Relaxed crystal structures

YVO3 (Pnma), relaxed in HSE06:
{"group": "Pnma", "cell": {"a": 5.653, "b": 7.526, "c": 5.262}, "sites": [["Y", "4c", 0.0696, 0.25, 0.4806], ["V", "4a", 0, 0, 0], ["O", "4c", 0.4562, 0.25, 0.6132], ["O", "8d", 0.1896, 0.5568, 0.6961]]}

RbYMnWO6 (P21), relaxed in r2SCAN:
{"group": "P2_1", "cell": {"a": 5.341, "b": 5.513, "c": 9.591, "beta": 93.11}, "sites": [["Rb", "2a", 0.2356, 0, 0.0134], ["Y", "2a", 0.2689, 0.0507, 0.5001], ["Mn", "2a", 0.2556, 0.5029, 0.6967], ["W", "2a", 0.2189, 0.4924, 0.2756], ["O", "2a", 0.0591, 0.188, 0.263], ["O", "2a", 0.0741, 0.1704, 0.7344], ["O", "2a", 0.1348, 0.4482, 0.4922], ["O", "2a", 0.2945, 0.5097, 0.0967], ["O", "2a", 0.4288, 0.7613, 0.3486], ["O", "2a", 0.4827, 0.7879, 0.651]]}

BaSrYWO6 (P-1), relaxed in r2SCAN:
{"group": "P-1", "cell": {"a": 5.877, "b": 5.906, "c": 8.308, "alpha": 89.85, "beta": 89.78, "gamma": 90.34}, "sites": [["Ba", "2i", 0.0116, 0.4961, 0.2484], ["Sr", "2i", 0.4847, 1.0015, 0.751], ["Y", "1a", 0, 0, 0], ["Y", "1h", 0.5, 0.5, 0.5], ["W", "1b", 0, 0, 0.5], ["W", "1e", 0.5, 0.5, 0], ["O", "2i", 0.031, 0.0406, 0.7329], ["O", "2i", 0.217, 0.7502, 0.5114], ["O", "2i", 0.2473, 0.7186, 0.9826], ["O", "2i", 0.2575, 0.2099, 0.4636], ["O", "2i", 0.2903, 0.2417, 0.0346], ["O", "2i", 0.5192, 0.5567, 0.2347]]}

NaYMnWO6 (P21), relaxed in r2SCAN:
{"group": "P2_1", "cell": {"a": 5.38, "b": 5.57, "c": 7.869, "beta": 90.25}, "sites": [["Na", "2a", 0.2486, 0, 0.4988], ["Y", "2a", 0.234, 0.1001, 0.999], ["Mn", "2a", 0.2528, 0.546, 0.744], ["W", "2a", 0.2629, 0.5353, 0.2606], ["O", "2a", 0.0316, 0.8413, 0.8182], ["O", "2a", 0.0671, 0.8087, 0.1807], ["O", "2a", 0.1703, 0.5709, 0.4824], ["O", "2a", 0.3621, 0.494, 0.0058], ["O", "2a", 0.4117, 0.2302, 0.2838], ["O", "2a", 0.4398, 0.2021, 0.7235]]}

YCrTeO6 (P-31c), relaxed in r2SCAN:
{"group": "P-31c", "cell": {"a": 5.117, "c": 9.729}, "sites": [["Y", "2b", 0, 0, 0], ["Cr", "2c", "1/3", "2/3", 0.25], ["Te", "2d", "2/3", "1/3", 0.25], ["O", "12i", 0.0082, 0.3653, 0.6403]]}

GdY3V4O16 (C222), relaxed in r2SCAN:
{"group": "C222", "cell": {"a": 6.298, "b": 10.111, "c": 10.114}, "sites": [["Gd", "2a", 0, 0, 0], ["Y", "2c", 0.5, 0, 0.5], ["Y", "4k", 0.25, 0.25, 0.2511], ["V", "2b", 0, 0.5, 0], ["V", "2d", 0, 0, 0.5], ["V", "4k", 0.25, 0.25, 0.7475], ["O", "8l", 0.0759, 0.1591, 0.8394], ["O", "8l", 0.0763, 0.3421, 0.6564], ["O", "8l", 0.1717, 0.4076, 0.0923], ["O", "8l", 0.1733, 0.0918, 0.4081]]}

YFeO3 (R-3c), relaxed in r2SCAN:
{"group": "R-3c", "cell": {"a": 5.476, "c": 12.99}, "sites": [["Y", "6a", 0, 0, 0.25], ["Fe", "6b", 0, 0, 0], ["O", "18e", 0.5965, 0, 0.25]]}

YCr(BO3)2 (R-3), relaxed in r2SCAN:
{"group": "R-3", "cell": {"a": 4.767, "c": 15.516}, "sites": [["Y", "3a", 0, 0, 0], ["Cr", "3b", 0, 0, 0.5], ["B", "6c", 0, 0, 0.2395], ["O", "18f", 0.0305, 0.3026, 0.2427]]}
